Relaxed surfaces of SmAu4Si2 (Cmmm)

Miller indices refer to the conventional cell with roughly a = 4.4 Å, b = 13.7 Å, c = 4.4 Å. A slab's termination, or an adsorbate's site, needn't be the most stable one. Unless it was free, the lattice is the bulk crystal's, which may come from another functional.

A (010) slab with Au16Si8 beyond the crystal's formula (24 Au, 12 Si and 2 Sm atoms), relaxed in r2SCAN:
38
Lattice="4.3442 0 0 0 8.6811 0 0 0 33.9303" pbc="T T F"
Au 2.854 1.642 8.512
Au 3.669 4.341 8.505
Au 2.854 7.039 8.512
Au 0.682 0 8.631
Si 0.731 2.515 9.053
Si 0.731 6.166 9.053
Si 0.835 2.5 11.403
Si 0.835 6.181 11.403
Au 0.807 0 12.017
Au 2.97 1.722 12.139
Au 2.97 6.959 12.139
Au 4.32 4.341 12.653
Au 2.255 0 14.559
Au 0.024 2.171 14.639
Au 0.024 6.51 14.639
Au 2.24 4.341 14.662
Si 2.17 2.137 15.808
Si 2.17 6.544 15.808
Sm 0 0 16.965
Sm 0 4.341 16.965
Si 2.175 2.137 18.122
Si 2.175 6.544 18.122
Au 4.321 2.171 19.291
Au 2.105 4.341 19.268
Au 4.321 6.51 19.291
Au 2.089 0 19.371
Au 0.025 4.341 21.277
Au 1.374 1.722 21.791
Au 1.374 6.959 21.791
Au 3.537 0 21.913
Si 3.509 2.5 22.527
Si 3.509 6.181 22.527
Si 3.613 2.515 24.877
Si 3.613 6.166 24.877
Au 3.662 0 25.299
Au 1.49 1.642 25.418
Au 0.675 4.341 25.425
Au 1.49 7.039 25.418

A (010) slab with Au8Si2 beyond the crystal's formula (16 Au, 6 Si and 2 Sm atoms), relaxed in r2SCAN:
24
Lattice="6.141 0 0 0.0051 6.141 0 0 0 26.8179" pbc="T T F"
Si 4.607 1.535 8.131
Au 0.083 3.151 8.954
Au 2.992 3.152 8.987
Au 0.086 6.06 8.987
Au 2.995 6.061 8.954
Au 1.537 1.535 11.037
Au 1.539 4.606 11.004
Au 4.61 4.606 11.037
Au 4.607 1.535 11.073
Si 0.022 3.09 12.247
Si 3.056 6.121 12.247
Sm 0 0 13.409
Sm 3.073 3.071 13.409
Si 3.09 0.02 14.571
Si 6.124 3.051 14.571
Au 1.539 4.606 15.745
Au 1.537 1.535 15.781
Au 4.607 1.535 15.814
Au 4.61 4.606 15.781
Au 6.06 0.081 17.831
Au 3.154 2.989 17.831
Au 3.151 0.08 17.864
Au 6.063 2.99 17.864
Si 1.539 4.606 18.687

A (010) slab with Au8Si4 beyond the crystal's formula (16 Au, 8 Si and 2 Sm atoms), relaxed in r2SCAN:
26
Lattice="4.3442 0 0 0 8.6811 0 0 0 26.8179" pbc="T T F"
Si 0.105 2.24 7.957
Si 0.105 6.441 7.957
Au 3.415 4.341 8.183
Au 0.053 0 8.901
Au 2.215 1.981 9.049
Au 2.215 6.7 9.049
Au 2.288 4.341 10.931
Au 0.073 2.225 11.029
Au 0.073 6.456 11.029
Au 2.255 0 11.148
Si 2.244 2.222 12.242
Si 2.244 6.46 12.242
Sm 0.074 0 13.409
Sm 0.11 4.341 13.409
Si 2.244 2.222 14.576
Si 2.244 6.46 14.576
Au 2.255 0 15.67
Au 0.073 2.225 15.789
Au 0.073 6.456 15.789
Au 2.288 4.341 15.887
Au 2.215 1.981 17.769
Au 2.215 6.7 17.769
Au 0.053 0 17.917
Au 3.415 4.341 18.635
Si 0.105 2.24 18.861
Si 0.105 6.441 18.861

A (010) slab with Au8Si4 beyond the crystal's formula (16 Au, 8 Si and 2 Sm atoms), relaxed in r2SCAN:
26
Lattice="6.141 0 0 0.0051 6.141 0 0 0 27.0774" pbc="T T F"
Au 0.135 0.135 8.035
Au 2.931 0.113 8.04
Au 0.115 2.931 8.04
Au 2.915 2.913 8.019
Si 4.59 1.525 8.984
Si 1.529 4.589 8.984
Sm 4.598 4.594 10.223
Si 4.6 1.52 11.316
Si 1.524 4.599 11.316
Au 0.081 0.081 12.433
Au 2.956 2.953 12.434
Au 3.032 0.016 12.511
Au 0.019 3.032 12.511
Au 1.456 1.455 14.645
Au 4.646 1.519 14.566
Au 1.523 4.645 14.566
Au 4.727 4.723 14.643
Si 3.077 0.015 15.762
Si 0.017 3.077 15.762
Sm 3.084 3.082 16.854
Si 3.087 0.011 18.094
Si 0.013 3.087 18.094
Au 1.402 1.401 19.042
Au 4.747 1.423 19.038
Au 1.427 4.746 19.038
Au 4.768 4.764 19.058

A (010) slab with Au2Si2Sm beyond the crystal's formula (14 Au, 8 Si and 4 Sm atoms), relaxed in r2SCAN:
26
Lattice="4.3405 0 0 0 8.6884 0 0 0 27.0774" pbc="T T F"
Au 0 0.417 8.012
Au 2.17 2.217 7.969
Au 0 4.013 8.017
Si 2.17 4.664 8.81
Si 2.17 8.468 8.807
Sm 0 6.556 10.006
Sm 0 2.215 10.402
Si 2.17 0.05 11.192
Si 2.17 4.358 11.195
Au 2.17 6.548 12.436
Au 0 8.559 12.435
Au 0 4.562 12.47
Au 2.17 2.204 12.569
Au 2.17 4.312 14.509
Au 0 1.954 14.608
Au 0 6.645 14.643
Au 2.17 8.657 14.642
Si 2.17 2.158 15.882
Si 2.17 6.466 15.886
Sm 0 4.301 16.676
Sm 0 8.649 17.072
Si 2.17 1.853 18.267
Si 2.17 6.737 18.271
Au 0 2.503 19.06
Au 2.17 4.299 19.109
Au 0 6.099 19.066

A (010) slab (8 Au, 4 Si and 2 Sm atoms), relaxed in r2SCAN:
14
Lattice="4.3405 0 0 0 4.3442 0 0 0 27.0774" pbc="T T F"
Au 0 0 7.844
Au 2.17 2.172 7.835
Si 2.17 0 8.878
Sm 0 2.172 10.172
Si 2.17 0 11.222
Au 0 0 12.499
Au 2.17 2.172 12.48
Au 2.17 0 14.597
Au 0 2.172 14.579
Si 2.17 2.172 15.855
Sm 0 0 16.905
Si 2.17 2.172 18.2
Au 2.17 0 19.242
Au 0 2.172 19.233

A (131) slab (20 Au, 10 Si and 5 Sm atoms), relaxed in r2SCAN:
35
Lattice="6.141 0 0 1.5314 8.2568 0 0 0 26.9633" pbc="T T F"
Si 4.672 3.79 7.641
Au 6.066 1.888 8.351
Au 3.13 2.043 8.374
Sm 1.505 4.799 8.499
Au 2.909 7.641 8.458
Au 6.21 7.653 8.463
Si 4.57 5.844 8.774
Si 1.522 2.116 10.223
Au 3.033 0.28 10.948
Au 6.148 0.272 10.98
Sm 4.612 3.112 10.973
Au 3.147 5.905 10.952
Au 6.038 5.912 10.963
Si 1.53 4.103 11.499
Si 4.601 0.403 12.888
Au 1.569 6.82 13.447
Au 4.553 6.826 13.44
Sm 1.542 1.406 13.482
Au 3.046 4.249 13.516
Au 6.203 4.242 13.524
Si 4.624 2.409 14.076
Si 3.085 6.965 15.465
Au 3.076 2.539 15.983
Au 6.191 2.532 16.015
Au 1.468 5.163 16.012
Au 4.718 5.156 16.001
Sm 6.144 7.956 15.991
Si 1.561 0.696 16.74
Si 6.186 5.224 18.19
Au 1.705 3.427 18.505
Au 4.546 3.416 18.5
Sm 3.109 6.269 18.465
Au 6.095 0.769 18.589
Au 3.158 0.924 18.612
Si 6.084 7.279 19.323

A (151) slab (24 Au, 12 Si and 6 Sm atoms), relaxed in r2SCAN:
42
Lattice="6.141 0 0 -1.5417 10.2901 0 0 0 27.4357" pbc="T T F"
Si 4.675 3.071 7.439
Au 3.058 1.329 7.926
Au -0.044 1.161 8.007
Sm 1.468 3.739 8.726
Si 4.558 4.478 9.337
Au 2.934 6.301 9.386
Au 0.034 6.329 9.488
Si 1.598 0.297 9.613
Au 1.517 8.662 9.835
Au 4.539 8.805 9.811
Sm 4.575 1.172 10.664
Si 1.514 1.931 11.375
Au -0.112 3.85 11.396
Au 3.118 3.854 11.378
Si 3.078 8.311 11.755
Au 1.566 6.345 12.121
Au 4.537 6.349 12.132
Sm 0.001 9.109 12.612
Au 0.039 1.597 13.381
Au 3.02 1.576 13.382
Si 3.069 9.942 13.435
Si 0.004 6.023 14
Au 1.595 4.098 14.054
Au 4.576 4.077 14.055
Sm 3.072 6.855 14.823
Au 1.507 9.619 15.314
Au 4.677 9.616 15.304
Si -0.005 7.653 15.681
Au 4.727 1.824 16.04
Au 1.497 1.821 16.057
Si 3.101 3.743 16.061
Sm 0.04 4.502 16.771
Au 4.675 7.159 17.625
Au 1.556 7.302 17.601
Si 3.016 5.377 17.823
Au 3.039 9.636 17.947
Au 0.14 9.663 18.05
Si 0.056 1.197 18.098
Sm 3.147 1.936 18.71
Au 4.658 4.513 19.429
Au 1.557 4.345 19.51
Si -0.06 2.603 19.997

A (150) slab (20 Au, 10 Si and 5 Sm atoms), relaxed in r2SCAN:
35
Lattice="4.3405 0 0 0 12.8418 0 0 0 26.4441" pbc="T T F"
Au 0 10.364 8.074
Au 0 3.875 8.221
Si 2.17 4.818 8.516
Si 2.17 9.433 8.478
Au 2.17 2.206 8.579
Sm 0 7.128 8.777
Au 2.17 12.06 8.868
Au 0 0.96 9.857
Au 2.17 5.936 10.676
Si 2.17 8.505 10.681
Si 2.17 0.689 11.033
Sm 0 10.958 11.009
Au 2.17 3.146 11.284
Au 0 7.877 11.771
Au 0 4.93 12.361
Au 2.17 9.725 12.872
Si 2.17 12.219 12.999
Sm 0 1.854 13.222
Si 2.17 4.331 13.445
Au 2.17 6.825 13.572
Au 0 11.62 14.083
Au 0 8.672 14.673
Au 2.17 0.562 15.16
Si 2.17 3.019 15.411
Sm 0 5.591 15.435
Si 2.17 8.044 15.763
Au 2.17 10.614 15.768
Au 0 2.748 16.587
Au 2.17 4.49 17.576
Sm 0 9.421 17.668
Au 2.17 1.502 17.865
Si 2.17 11.731 17.928
Si 2.17 7.117 17.966
Au 0 12.675 18.223
Au 0 6.186 18.37

A (130) slab (16 Au, 8 Si and 4 Sm atoms), relaxed in r2SCAN:
28
Lattice="4.3405 0 0 0 9.4564 0 0 0 28.1679" pbc="T T F"
Au 2.17 8.357 7.438
Si 2.17 6.389 8.829
Au 0 5.463 9.165
Sm 0 8.865 9.479
Au 0 2.657 9.574
Si 2.17 1.678 9.937
Au 2.17 4.173 10.703
Au 2.17 7.25 11.117
Si 2.17 0.223 11.778
Au 0 5.603 12.288
Sm 0 2.494 12.628
Au 0 8.742 12.595
Si 2.17 4.817 13.212
Au 2.17 7.195 13.996
Au 2.17 0.834 14.172
Si 2.17 3.212 14.956
Sm 0 5.534 15.54
Au 0 8.743 15.573
Au 0 2.425 15.88
Si 2.17 7.806 16.39
Au 2.17 0.779 17.051
Au 2.17 3.856 17.464
Si 2.17 6.351 18.231
Au 0 5.372 18.594
Sm 0 8.62 18.689
Au 0 2.565 19.003
Si 2.17 1.639 19.339
Au 2.17 9.128 20.73

A (041) slab (16 Au, 8 Si and 4 Sm atoms), relaxed in r2SCAN:
28
Lattice="4.3442 0 0 2.1721 11.06 0 0 0 25.1674" pbc="T T F"
Au 2.172 4.212 7.866
Si 4.344 3.321 8.215
Au 4.344 5.923 8.188
Au 4.344 8.832 8.217
Si 2.172 9.87 8.572
Sm 2.172 1.065 8.68
Au 2.172 7.33 9.32
Au 4.344 2.388 10.474
Si 2.172 10.938 10.727
Au 4.344 5.158 10.949
Sm 4.344 8.439 11.224
Si 2.172 6.167 11.569
Au 2.172 0.589 11.754
Au 2.172 3.643 12.135
Au 2.172 9.934 13.032
Au 4.344 1.928 13.413
Si 2.172 7.411 13.598
Sm 4.344 5.138 13.943
Au 4.344 8.42 14.219
Si 2.172 2.64 14.44
Au 2.172 0.129 14.694
Au 2.172 6.247 15.848
Sm 4.344 1.452 16.487
Si 2.172 3.707 16.596
Au 4.344 4.745 16.951
Au 4.344 7.655 16.98
Si 4.344 10.256 16.952
Au 2.172 9.365 17.301
